Relaxed surfaces of Y5CuTe4 (I4/m)

Miller indices refer to the conventional cell with roughly a = 9.6 Å, c = 6.1 Å. A slab's termination, or an adsorbate's site, needn't be the most stable one. Unless it was free, the lattice is the bulk crystal's, which may come from another functional.

A (001) slab with O added as an adsorbate (Cu3OTe12Y15), relaxed in RPBE with the first 20 atoms held:
31
Lattice="9.7406 0 0 0 9.7406 0 0 0 21.4727" pbc="T T F"
Te 6.764 0.911 6.155
Te 0.911 2.977 6.155
Te 8.83 6.764 6.155
Te 2.977 8.83 6.155
Y 3.916 2.141 6.539
Y 7.6 3.916 6.539
Y 2.141 5.825 6.539
Y 5.825 7.6 6.539
Cu 4.87 4.87 6.625
Y 0 0 6.797
Cu 0 0 9.486
Y 7.132 0.913 9.486
Te 4.032 1.851 9.486
Y 0.913 2.608 9.486
Te 7.89 4.032 9.486
Y 4.87 4.87 9.486
Te 1.851 5.709 9.486
Y 8.828 7.132 9.486
Te 5.709 7.89 9.486
Y 2.608 8.828 9.486
Y 0.052 0.065 12.171
Y 3.843 1.984 12.393
Cu 4.696 4.71 12.377
Y 2.116 5.788 12.385
Y 7.504 4.09 12.586
Y 5.882 7.385 12.561
Te 9.016 6.893 12.716
Te 6.772 0.952 12.806
Te 3.002 8.726 12.822
Te 0.894 2.985 12.882
O 6.21 5.508 13.484

A (001) slab with H2O added as an adsorbate (Cu3H2OTe12Y15), relaxed in RPBE with the first 20 atoms held:
33
Lattice="9.7406 0 0 0 9.7406 0 0 0 21.4727" pbc="T T F"
Te 6.764 0.911 6.155
Te 0.911 2.977 6.155
Te 8.83 6.764 6.155
Te 2.977 8.83 6.155
Y 3.916 2.141 6.539
Y 7.6 3.916 6.539
Y 2.141 5.825 6.539
Y 5.825 7.6 6.539
Cu 4.87 4.87 6.625
Y 0 0 6.797
Cu 0 0 9.486
Y 7.132 0.913 9.486
Te 4.032 1.851 9.486
Y 0.913 2.608 9.486
Te 7.89 4.032 9.486
Y 4.87 4.87 9.486
Te 1.851 5.709 9.486
Y 8.828 7.132 9.486
Te 5.709 7.89 9.486
Y 2.608 8.828 9.486
Y 9.735 9.739 12.17
Y 3.942 2.18 12.44
Y 7.583 3.937 12.443
Cu 4.891 4.88 12.351
Y 5.836 7.605 12.429
Y 2.149 5.811 12.54
Te 6.774 0.917 12.818
Te 0.898 2.952 12.777
Te 8.827 6.775 12.815
Te 2.985 8.868 12.796
H 3.567 5.298 14.795
O 2.688 5.727 14.969
H 2.919 6.609 15.319
